Relaxed structures: Fm-3m GeTe(100) on F-43m AlP(100)

8 cells of GeTe(100) on 10 of AlP(100), with [010] along [02-1]; the film is strained by +2.8% and +2.8% in the plane and −0.1% along its normal. The learned potential PET-MAD placed the film on the substrate, for up to three pairs of terminations. DFT then relaxed up to 6 Å on each side of the interface, with the rest of the substrate held and the rest of the film rigid, and the same atoms of each slab alone.

The interface (70 Al, 64 Ge, 70 P and 64 Te atoms), relaxed in r2SCAN+rVV10:
268
Lattice="-3.8633 11.59 0 -11.59 -3.8633 0 0 0 53.76" pbc="T T F"
Al -9.655 -1.929 6.638
P -5.792 -0.247 6.61
P -9.658 0.253 6.611
P -1.931 0.253 6.611
Al -13.518 1.935 6.638
Al -5.791 1.935 6.638
P -9.656 3.616 6.61
P -1.929 3.616 6.61
P -13.521 4.116 6.611
P -5.794 4.116 6.611
Al -9.655 5.798 6.638
P -13.519 7.479 6.61
P -5.792 7.479 6.61
P -9.658 7.98 6.611
Al -5.791 9.661 6.638
Al -11.589 -3.863 8.018
Al -11.59 -0.003 8.021
Al -7.725 0 8.018
Al -3.864 -0.003 8.021
Al -11.589 3.863 8.018
Al -7.727 3.86 8.021
Al -3.862 3.863 8.018
Al -11.59 7.724 8.021
Al -7.725 7.727 8.018
Al -3.864 7.724 8.021
P -11.573 -1.934 9.411
P -7.743 -1.933 9.409
P -11.607 1.93 9.409
P -7.709 1.929 9.411
P -3.88 1.931 9.409
P -11.573 5.792 9.411
P -7.743 5.794 9.409
P -3.846 5.792 9.411
P -7.709 9.656 9.411
P -3.88 9.657 9.409
Al -9.655 -1.931 10.786
Al -5.795 -1.933 10.761
Al -13.519 1.932 10.786
Al -9.658 1.931 10.761
Al -5.792 1.932 10.786
Al -1.932 1.931 10.761
Al -13.522 5.794 10.761
Al -9.656 5.796 10.786
Al -5.795 5.794 10.761
Al -5.792 9.659 10.786
P -9.658 0 12.138
P -5.795 0 12.138
P -1.932 0 12.138
P -13.522 3.863 12.138
P -9.658 3.863 12.138
P -5.795 3.863 12.138
P -1.932 3.863 12.138
P -13.522 7.727 12.138
P -9.658 7.727 12.138
P -5.795 7.727 12.138
Al -11.59 0 13.504
Al -7.727 0 13.504
Al -3.863 0 13.504
Al 0 0 13.504
Al -11.59 3.863 13.504
Al -7.727 3.863 13.504
Al -3.863 3.863 13.504
Al -11.59 7.727 13.504
Al -7.727 7.727 13.504
Al -3.863 7.727 13.504
P -11.59 -1.932 14.87
P -7.727 -1.932 14.87
P -11.59 1.932 14.87
P -7.727 1.932 14.87
P -3.863 1.932 14.87
P -11.59 5.795 14.87
P -7.727 5.795 14.87
P -3.863 5.795 14.87
P -7.727 9.658 14.87
P -3.863 9.658 14.87
Al -9.658 -1.932 16.236
Al -5.795 -1.932 16.236
Al -9.658 1.932 16.236
Al -5.795 1.932 16.236
Al -1.932 1.932 16.236
Al -13.522 5.795 16.236
Al -9.658 5.795 16.236
Al -5.795 5.795 16.236
Al -1.932 5.795 16.236
Al -5.795 9.658 16.236
P -9.658 0 17.602
P -5.795 0 17.602
P -1.932 0 17.602
P -13.522 3.863 17.602
P -9.658 3.863 17.602
P -5.795 3.863 17.602
P -1.932 3.863 17.602
P -13.522 7.727 17.602
P -9.658 7.727 17.602
P -5.795 7.727 17.602
Al -11.579 7.767 18.945
Al -11.594 -0.004 18.953
Al -7.72 0.01 18.969
Al -3.866 0.011 19.005
Al -0.016 0.021 18.978
Al -11.578 3.841 18.965
Al -7.72 3.847 19.001
Al -3.866 3.848 18.975
Al -7.728 7.725 18.957
Al -3.871 7.684 18.951
P -7.721 -1.918 20.332
P -11.584 1.901 20.337
P -11.503 5.825 20.267
P -7.646 5.82 20.34
P -3.862 5.775 20.344
P -7.807 9.627 20.342
P -3.939 9.621 20.287
P -11.619 -1.897 20.364
P -7.698 1.903 20.369
P -3.877 1.955 20.39
Al -13.505 5.796 21.465
Al -9.651 -1.802 21.68
Al -9.649 1.742 21.701
Al -1.932 5.727 21.692
Al -9.57 5.83 21.668
Al -5.888 9.601 21.676
Al -5.849 -1.883 21.792
Al -5.793 1.915 21.827
Al -1.955 2.08 21.765
Al -5.742 5.739 21.788
P -13.603 7.709 22.847
P -1.888 0.01 22.948
P -9.661 3.804 22.895
P -13.396 3.899 22.882
P -9.706 7.716 23.149
P -9.4 -0.058 23.2
P -5.793 -0.024 23.193
P -5.748 3.866 23.165
P -5.729 7.72 23.16
P -2.026 3.982 23.278
Al -11.752 6.985 24.053
Al -3.686 8.401 24.124
Al -11.465 -0.056 24.178
Ge -11.497 4.344 24.215
Ge -3.848 11.037 24.2
Al -3.774 -0.175 24.303
Al -7.773 3.972 24.262
Ge -6.068 7.085 25.561
Ge -9.445 8.306 25.564
Te -12.008 -2.3 25.853
Ge -2.45 4.539 25.87
Te -11.015 2.124 26.039
Te -8.62 5.785 26.145
Ge -8.275 2.333 26.209
Te -6.76 9.64 26.186
Te -6.907 0.036 26.344
Ge -9.429 -1.55 26.426
Ge -4.459 1.235 26.401
Te -5.037 3.821 26.359
Te -2.946 7.255 26.355
Te -12.285 7.545 26.529
Te -7.886 2.916 28.9
Te -3.873 0.856 29.052
Ge -5.203 3.945 29.128
Ge -7.114 9.605 29.123
Te -9.683 -1.151 29.18
Ge -6.999 -0.319 29.178
Te -1.96 4.528 29.227
Ge -9.013 5.553 29.187
Te -5.901 6.654 29.227
Te -9.711 8.695 29.192
Te -3.864 10.336 29.211
Ge -10.943 1.599 29.302
Ge -1.199 1.823 29.326
Te -11.63 4.606 29.25
Ge -3.303 7.6 29.252
Ge -12.802 7.171 29.395
Ge -9.726 -1.147 32.184
Te -6.828 -0.182 32.184
Ge -3.931 0.784 32.184
Te -10.692 1.75 32.184
Te -1.033 1.75 32.184
Ge -7.794 2.716 32.184
Te -4.896 3.682 32.184
Ge -11.657 4.648 32.184
Ge -1.999 4.648 32.184
Te -8.76 5.613 32.184
Ge -5.862 6.579 32.184
Te -12.623 7.545 32.184
Te -2.965 7.545 32.184
Ge -9.726 8.511 32.184
Te -6.828 9.477 32.184
Ge -3.931 10.443 32.184
Te -9.726 -1.147 35.154
Ge -6.828 -0.182 35.154
Te -3.931 0.784 35.154
Ge -10.692 1.75 35.154
Ge -1.033 1.75 35.154
Te -7.794 2.716 35.154
Ge -4.896 3.682 35.154
Te -11.657 4.648 35.154
Te -1.999 4.648 35.154
Ge -8.76 5.613 35.154
Te -5.862 6.579 35.154
Ge -12.623 7.545 35.154
Ge -2.965 7.545 35.154
Te -9.726 8.511 35.154
Ge -6.828 9.477 35.154
Te -3.931 10.443 35.154
Ge -9.726 -1.147 38.124
Te -6.828 -0.182 38.124
Ge -3.931 0.784 38.124
Te -10.692 1.75 38.124
Te -1.033 1.75 38.124
Ge -7.794 2.716 38.124
Te -4.896 3.682 38.124
Ge -11.657 4.648 38.124
Ge -1.999 4.648 38.124
Te -8.76 5.613 38.124
Ge -5.862 6.579 38.124
Te -12.623 7.545 38.124
Te -2.965 7.545 38.124
Ge -9.726 8.511 38.124
Te -6.828 9.477 38.124
Ge -3.931 10.443 38.124
Te -9.726 -1.147 41.094
Ge -6.828 -0.182 41.094
Te -3.931 0.784 41.094
Ge -10.692 1.75 41.094
Ge -1.033 1.75 41.094
Te -7.794 2.716 41.094
Ge -4.896 3.682 41.094
Te -11.657 4.648 41.094
Te -1.999 4.648 41.094
Ge -8.76 5.613 41.094
Te -5.862 6.579 41.094
Ge -12.623 7.545 41.094
Ge -2.965 7.545 41.094
Te -9.726 8.511 41.094
Ge -6.828 9.477 41.094
Te -3.931 10.443 41.094
Te -6.902 -0.339 44.237
Te -10.766 1.593 44.237
Te -1.107 1.593 44.237
Te -4.971 3.525 44.237
Te -8.834 5.456 44.237
Te -12.697 7.388 44.237
Te -3.039 7.388 44.237
Te -6.902 9.32 44.237
Ge -9.677 -1.045 44.338
Ge -3.882 0.887 44.338
Ge -7.746 2.818 44.338
Ge -11.609 4.75 44.338
Ge -1.951 4.75 44.338
Ge -5.814 6.682 44.338
Ge -9.677 8.614 44.338
Ge -3.882 10.545 44.338
Ge -6.768 -0.041 46.986
Ge -10.631 1.891 46.986
Ge -0.973 1.891 46.986
Ge -4.836 3.822 46.986
Ge -8.699 5.754 46.986
Ge -12.563 7.686 46.986
Ge -2.904 7.686 46.986
Ge -6.768 9.617 46.986
Te -9.812 -1.319 47.139
Te -4.017 0.613 47.139
Te -7.881 2.545 47.139
Te -11.744 4.476 47.139
Te -2.086 4.476 47.139
Te -5.949 6.408 47.139
Te -9.812 8.34 47.139
Te -4.017 10.271 47.139

The strained slab of Fm-3m GeTe(100) alone (64 Ge and 64 Te atoms), relaxed in r2SCAN+rVV10:
128
Lattice="-3.8633 11.59 0 -11.59 -3.8633 0 0 0 34.56" pbc="T T F"
Te -6.766 -0.139 6.843
Te -10.597 1.689 6.844
Te -0.972 1.792 6.843
Te -4.802 3.621 6.844
Te -8.698 5.656 6.842
Te -12.529 7.484 6.843
Te -2.903 7.587 6.842
Te -6.734 9.415 6.843
Ge -10.004 -1.043 7.002
Ge -4.209 0.888 7.002
Ge -7.935 2.405 7.002
Ge -2.141 4.338 7.002
Ge -11.935 4.752 7.002
Ge -6.14 6.683 7.002
Ge -9.867 8.2 7.002
Ge -4.072 10.132 7.002
Ge -6.944 -0.405 9.646
Ge -1.149 1.527 9.646
Ge -10.9 1.8 9.648
Ge -5.105 3.732 9.648
Ge -8.876 5.389 9.645
Ge -3.082 7.322 9.646
Ge -12.832 7.595 9.648
Ge -7.037 9.527 9.648
Te -9.649 -1.183 9.753
Te -3.854 0.749 9.753
Te -7.734 2.728 9.753
Te -11.582 4.612 9.753
Te -1.939 4.66 9.753
Te -5.787 6.544 9.753
Te -9.666 8.523 9.753
Te -3.871 10.454 9.753
Ge -9.749 -1.185 12.827
Te -6.851 -0.219 12.827
Ge -3.954 0.746 12.827
Te -10.715 1.712 12.827
Te -1.056 1.712 12.827
Ge -7.817 2.678 12.827
Te -4.92 3.644 12.827
Ge -11.681 4.61 12.827
Ge -2.022 4.61 12.827
Te -8.783 5.576 12.827
Ge -5.886 6.541 12.827
Te -12.646 7.507 12.827
Te -2.988 7.507 12.827
Ge -9.749 8.473 12.827
Te -6.851 9.439 12.827
Ge -3.954 10.405 12.827
Te -9.749 -1.185 15.797
Ge -6.851 -0.219 15.797
Te -3.954 0.746 15.797
Ge -10.715 1.712 15.797
Ge -1.056 1.712 15.797
Te -7.817 2.678 15.797
Ge -4.92 3.644 15.797
Te -11.681 4.61 15.797
Te -2.022 4.61 15.797
Ge -8.783 5.576 15.797
Te -5.886 6.541 15.797
Ge -12.646 7.507 15.797
Ge -2.988 7.507 15.797
Te -9.749 8.473 15.797
Ge -6.851 9.439 15.797
Te -3.954 10.405 15.797
Ge -9.749 -1.185 18.767
Te -6.851 -0.219 18.767
Ge -3.954 0.746 18.767
Te -10.715 1.712 18.767
Te -1.056 1.712 18.767
Ge -7.817 2.678 18.767
Te -4.92 3.644 18.767
Ge -11.681 4.61 18.767
Ge -2.022 4.61 18.767
Te -8.783 5.576 18.767
Ge -5.886 6.541 18.767
Te -12.646 7.507 18.767
Te -2.988 7.507 18.767
Ge -9.749 8.473 18.767
Te -6.851 9.439 18.767
Ge -3.954 10.405 18.767
Te -9.749 -1.185 21.737
Ge -6.851 -0.219 21.737
Te -3.954 0.746 21.737
Ge -10.715 1.712 21.737
Ge -1.056 1.712 21.737
Te -7.817 2.678 21.737
Ge -4.92 3.644 21.737
Te -11.681 4.61 21.737
Te -2.022 4.61 21.737
Ge -8.783 5.576 21.737
Te -5.886 6.541 21.737
Ge -12.646 7.507 21.737
Ge -2.988 7.507 21.737
Te -9.749 8.473 21.737
Ge -6.851 9.439 21.737
Te -3.954 10.405 21.737
Te -6.926 -0.376 24.88
Te -10.789 1.555 24.88
Te -1.131 1.555 24.88
Te -4.994 3.487 24.88
Te -8.857 5.419 24.88
Te -12.721 7.35 24.88
Te -3.062 7.35 24.88
Te -6.926 9.282 24.88
Ge -9.7 -1.083 24.981
Ge -3.906 0.849 24.981
Ge -7.769 2.781 24.981
Ge -11.632 4.712 24.981
Ge -1.974 4.712 24.981
Ge -5.837 6.644 24.981
Ge -9.701 8.576 24.981
Ge -3.905 10.507 24.981
Ge -6.791 -0.079 27.628
Ge -10.654 1.853 27.628
Ge -0.996 1.853 27.628
Ge -4.859 3.785 27.628
Ge -8.722 5.716 27.628
Ge -12.586 7.648 27.628
Ge -2.927 7.648 27.628
Ge -6.791 9.58 27.628
Te -9.835 -1.357 27.782
Te -4.04 0.575 27.782
Te -7.904 2.507 27.782
Te -11.767 4.439 27.782
Te -2.109 4.439 27.782
Te -5.972 6.37 27.782
Te -9.835 8.302 27.782
Te -4.04 10.234 27.782

The interface (70 Al, 64 Ge, 70 P and 64 Te atoms), relaxed in r2SCAN+rVV10:
268
Lattice="-3.8633 11.59 0 -11.59 -3.8633 0 0 0 56" pbc="T T F"
P -5.793 -0.013 6.761
P -9.656 3.85 6.761
P -1.93 3.85 6.761
P -13.52 7.714 6.761
P -5.793 7.714 6.761
Al -12.085 0.002 8.457
Al -7.234 -0.001 8.453
Al -4.359 0.002 8.457
Al -11.097 3.862 8.453
Al -8.222 3.865 8.457
Al -3.37 3.862 8.453
Al -14.96 7.725 8.453
Al -12.085 7.729 8.457
Al -7.234 7.725 8.453
Al -4.359 7.729 8.457
P -11.588 -1.932 9.725
P -7.73 -1.929 9.728
P -11.594 1.934 9.728
P -7.725 1.931 9.725
P -3.867 1.934 9.728
P -11.588 5.794 9.725
P -7.73 5.797 9.728
P -3.861 5.794 9.725
P -7.725 9.658 9.725
P -3.867 9.661 9.728
Al -9.658 -1.901 11.108
Al -9.657 1.899 11.104
Al -1.93 1.899 11.104
Al -13.521 1.963 11.108
Al -5.795 1.963 11.108
Al -13.52 5.763 11.104
Al -9.658 5.826 11.108
Al -5.794 5.763 11.104
Al -9.657 9.626 11.104
Al -5.795 9.689 11.108
P -5.794 -0.003 12.445
P -9.658 3.861 12.445
P -1.931 3.861 12.445
P -13.521 7.724 12.445
P -5.794 7.724 12.445
P -9.659 0 12.484
P -1.932 0 12.484
P -13.522 3.864 12.484
P -5.795 3.864 12.484
P -9.659 7.727 12.484
Al -11.59 0 13.825
Al -7.727 0 13.825
Al -3.863 0 13.825
Al 0 0 13.825
Al -11.59 3.863 13.825
Al -7.727 3.863 13.825
Al -3.863 3.863 13.825
Al -11.59 7.727 13.825
Al -7.727 7.727 13.825
Al -3.863 7.727 13.825
P -11.59 -1.932 15.191
P -7.727 -1.932 15.191
P -11.59 1.932 15.191
P -7.727 1.932 15.191
P -3.863 1.932 15.191
P -11.59 5.795 15.191
P -7.727 5.795 15.191
P -3.863 5.795 15.191
P -7.727 9.658 15.191
P -3.863 9.658 15.191
Al -9.658 -1.932 16.557
Al -5.795 -1.932 16.557
Al -9.658 1.932 16.557
Al -5.795 1.932 16.557
Al -1.932 1.932 16.557
Al -13.522 5.795 16.557
Al -9.658 5.795 16.557
Al -5.795 5.795 16.557
Al -1.932 5.795 16.557
Al -5.795 9.658 16.557
P -9.658 0 17.923
P -5.795 0 17.923
P -1.932 0 17.923
P -13.522 3.863 17.923
P -9.658 3.863 17.923
P -5.795 3.863 17.923
P -1.932 3.863 17.923
P -13.522 7.727 17.923
P -9.658 7.727 17.923
P -5.795 7.727 17.923
Al -11.59 0 19.289
Al -7.727 0 19.289
Al -3.863 0 19.289
Al 0 0 19.289
Al -11.59 3.863 19.289
Al -7.727 3.863 19.289
Al -3.863 3.863 19.289
Al -11.59 7.727 19.289
Al -7.727 7.727 19.289
Al -3.863 7.727 19.289
P -11.556 -1.944 20.637
P -11.641 1.927 20.649
P -7.727 1.932 20.604
P -3.945 5.8 20.642
P -7.712 -1.936 20.661
P -3.828 1.931 20.66
P -11.645 5.813 20.686
P -7.719 5.801 20.668
P -7.661 9.649 20.702
P -3.878 9.661 20.668
Al -9.657 1.925 21.942
Al -9.649 -1.957 22.032
Al -5.81 1.938 21.957
Al -1.864 1.934 22.023
Al -9.669 5.838 21.99
Al -2.032 5.794 21.986
Al -9.63 9.623 22.004
Al -13.594 5.792 22.092
Al -5.82 5.779 22.098
Al -5.728 9.696 22.139
P -9.757 3.878 23.246
P -9.683 0.01 23.32
P -5.71 -0.005 23.294
P -1.975 3.878 23.341
P -13.591 3.816 23.415
P -5.825 3.789 23.425
P -9.647 7.734 23.448
P -1.827 0.08 23.515
P -13.549 7.731 23.478
P -5.743 7.723 23.529
Al -7.657 -0.029 24.546
Al -11.651 0.782 24.587
Al -7.886 3.743 24.59
Al -3.858 0.465 24.718
Al -3.86 3.192 24.695
Al -11.602 3.476 24.71
Al -11.599 7.293 24.756
Al -7.709 7.918 24.814
Al -3.816 7.311 24.884
Al -11.517 -3.434 24.983
P -8.193 1.781 25.874
P -11.228 -1.061 25.974
P -3.477 5.138 25.99
P -11.788 5.397 26.13
P -7.846 10.047 26.093
Te -7.827 -2.104 26.313
Te -7.659 5.768 26.363
Te -3.421 8.497 27.246
Ge -9.512 0.15 27.309
Ge -15.228 7.321 27.382
Ge -13.314 1.759 27.653
Ge -7.276 2.8 27.828
Ge -10.142 5.71 27.785
Ge -9.44 9.403 27.801
Te -6.223 10.792 27.986
Te -12.388 -0.843 28.209
Ge -3.538 1.767 28.183
Te -4.403 5.038 28.347
Te -9.965 2.987 28.464
Ge -5.697 7.506 28.465
Te -6.05 0.439 28.551
Te -3.208 2.064 31.072
Te -5.079 7.898 31.221
Te -8.951 0.136 31.317
Ge -5.863 0.784 31.294
Te -12.92 2.049 31.32
Ge -9.731 2.826 31.258
Te -7.138 3.982 31.318
Te -14.64 7.906 31.32
Ge -11.513 -1.023 31.37
Ge -13.812 4.664 31.434
Ge -3.9 4.777 31.412
Te -10.943 5.904 31.358
Ge -8.161 6.536 31.425
Ge -11.913 8.51 31.44
Te -8.833 9.771 31.398
Ge -6.127 10.495 31.411
Te -11.854 -0.858 34.241
Ge -8.956 0.108 34.241
Te -6.059 1.074 34.241
Ge -12.82 2.04 34.241
Ge -3.161 2.04 34.241
Te -9.922 3.006 34.241
Ge -7.024 3.971 34.241
Te -13.785 4.937 34.241
Te -4.127 4.937 34.241
Ge -10.888 5.903 34.241
Te -7.99 6.869 34.241
Ge -14.751 7.835 34.241
Ge -5.093 7.835 34.241
Te -11.854 8.801 34.241
Ge -8.956 9.766 34.241
Te -6.059 10.732 34.241
Ge -11.854 -0.858 37.21
Te -8.956 0.108 37.21
Ge -6.059 1.074 37.21
Te -12.82 2.04 37.21
Te -3.161 2.04 37.21
Ge -9.922 3.006 37.21
Te -7.024 3.971 37.21
Ge -13.785 4.937 37.21
Ge -4.127 4.937 37.21
Te -10.888 5.903 37.21
Ge -7.99 6.869 37.21
Te -14.751 7.835 37.21
Te -5.093 7.835 37.21
Ge -11.854 8.801 37.21
Te -8.956 9.766 37.21
Ge -6.059 10.732 37.21
Te -11.854 -0.858 40.18
Ge -8.956 0.108 40.18
Te -6.059 1.074 40.18
Ge -12.82 2.04 40.18
Ge -3.161 2.04 40.18
Te -9.922 3.006 40.18
Ge -7.024 3.971 40.18
Te -13.785 4.937 40.18
Te -4.127 4.937 40.18
Ge -10.888 5.903 40.18
Te -7.99 6.869 40.18
Ge -14.751 7.835 40.18
Ge -5.093 7.835 40.18
Te -11.854 8.801 40.18
Ge -8.956 9.766 40.18
Te -6.059 10.732 40.18
Ge -11.854 -0.858 43.15
Te -8.956 0.108 43.15
Ge -6.059 1.074 43.15
Te -12.82 2.04 43.15
Te -3.161 2.04 43.15
Ge -9.922 3.006 43.15
Te -7.024 3.971 43.15
Ge -13.785 4.937 43.15
Ge -4.127 4.937 43.15
Te -10.888 5.903 43.15
Ge -7.99 6.869 43.15
Te -14.751 7.835 43.15
Te -5.093 7.835 43.15
Ge -11.854 8.801 43.15
Te -8.956 9.766 43.15
Ge -6.059 10.732 43.15
Te -11.928 -1.015 46.294
Te -6.133 0.917 46.294
Te -9.996 2.849 46.294
Te -13.86 4.78 46.294
Te -4.201 4.78 46.294
Te -8.065 6.712 46.294
Te -11.928 8.644 46.294
Te -6.133 10.575 46.294
Ge -8.908 0.211 46.395
Ge -12.771 2.142 46.395
Ge -3.113 2.142 46.395
Ge -6.976 4.074 46.395
Ge -10.839 6.006 46.395
Ge -14.703 7.937 46.395
Ge -5.044 7.937 46.395
Ge -8.908 9.869 46.395
Ge -11.793 -0.717 49.042
Ge -5.998 1.215 49.042
Ge -9.861 3.146 49.042
Ge -13.725 5.078 49.042
Ge -4.066 5.078 49.042
Ge -7.93 7.01 49.042
Ge -11.793 8.941 49.042
Ge -5.998 10.873 49.042
Te -9.043 -0.063 49.195
Te -12.906 1.868 49.195
Te -3.248 1.869 49.195
Te -7.111 3.8 49.195
Te -10.974 5.732 49.195
Te -14.838 7.664 49.195
Te -5.179 7.663 49.195
Te -9.043 9.595 49.195
